Relaxed structures from a DFT study of a free-standing (110) film of 12 cation layers cut from polar orthorhombic (Pca21) ZrO2; polar axis c, bare

They can include metastable forms, forms that only their symmetry keeps from distorting, and reference structures, such as a clean host or a free molecule. Many lattices were held, and may come from another functional. Learned potentials proposed many of the starting structures, and made any amorphous part.

A film (48 O and 24 Zr atoms), relaxed in r2SCAN+rVV10:
72
Lattice="5.0847 0 0 0 7.3097 0 0 0 34.4" pbc="T T F"
O 2.893 0.884 7.012
O 0.04 5.274 6.98
O 2.493 5.391 7.181
Zr 1.23 3.688 7.415
Zr 1.327 7.067 7.449
O 0.39 1.774 7.519
O 3.034 3.284 8.327
Zr 3.797 5.263 8.749
Zr 3.774 1.442 8.771
O 5.067 6.956 9.078
O 0.494 4.079 9.194
O 2.505 7.033 9.205
O 5.072 1.787 10.579
O 3.082 4.677 10.624
O 2.524 1.897 10.726
Zr 1.229 0.08 10.89
Zr 1.274 3.564 11.045
O 0.544 5.553 11.482
O 3.085 7.064 11.954
Zr 3.794 1.718 12.431
Zr 3.798 5.26 12.558
O 5.078 3.397 12.729
O 0.545 0.648 12.809
O 2.536 3.536 12.839
O 3.1 1.165 14.281
O 5.076 5.579 14.252
O 2.534 5.708 14.383
Zr 1.254 3.862 14.524
Zr 1.262 0.083 14.641
O 0.564 2.052 15.155
O 3.102 3.557 15.598
Zr 3.8 5.527 16.103
Zr 3.801 1.75 16.228
O 5.079 7.207 16.362
O 2.535 0.034 16.488
O 0.557 4.45 16.46
O 5.077 2.069 17.91
O 3.099 4.963 17.937
O 2.537 2.206 18.035
Zr 1.258 0.353 18.169
Zr 1.258 3.886 18.293
O 0.559 5.856 18.797
O 3.107 0.052 19.241
Zr 3.804 2.021 19.755
Zr 3.796 5.55 19.873
O 5.075 3.705 20.013
O 0.557 0.938 20.116
O 2.534 3.835 20.146
O 3.086 1.456 21.588
O 5.076 5.878 21.559
O 2.535 6.016 21.667
Zr 1.254 4.154 21.838
Zr 1.251 0.387 21.966
O 0.54 2.35 22.441
O 3.086 3.861 22.914
Zr 3.815 5.851 23.351
Zr 3.77 2.024 23.508
O 5.065 0.208 23.67
O 2.528 0.318 23.819
O 0.539 4.737 23.773
O 5.046 2.383 25.192
O 3.035 5.334 25.203
O 2.524 2.459 25.32
Zr 1.231 0.663 25.627
Zr 1.253 4.152 25.646
O 0.491 6.13 26.069
O 2.936 0.331 26.875
Zr 3.868 2.348 26.949
Zr 3.771 5.724 26.982
O 5.035 4.024 27.214
O 0.353 1.224 27.385
O 2.583 4.14 27.42
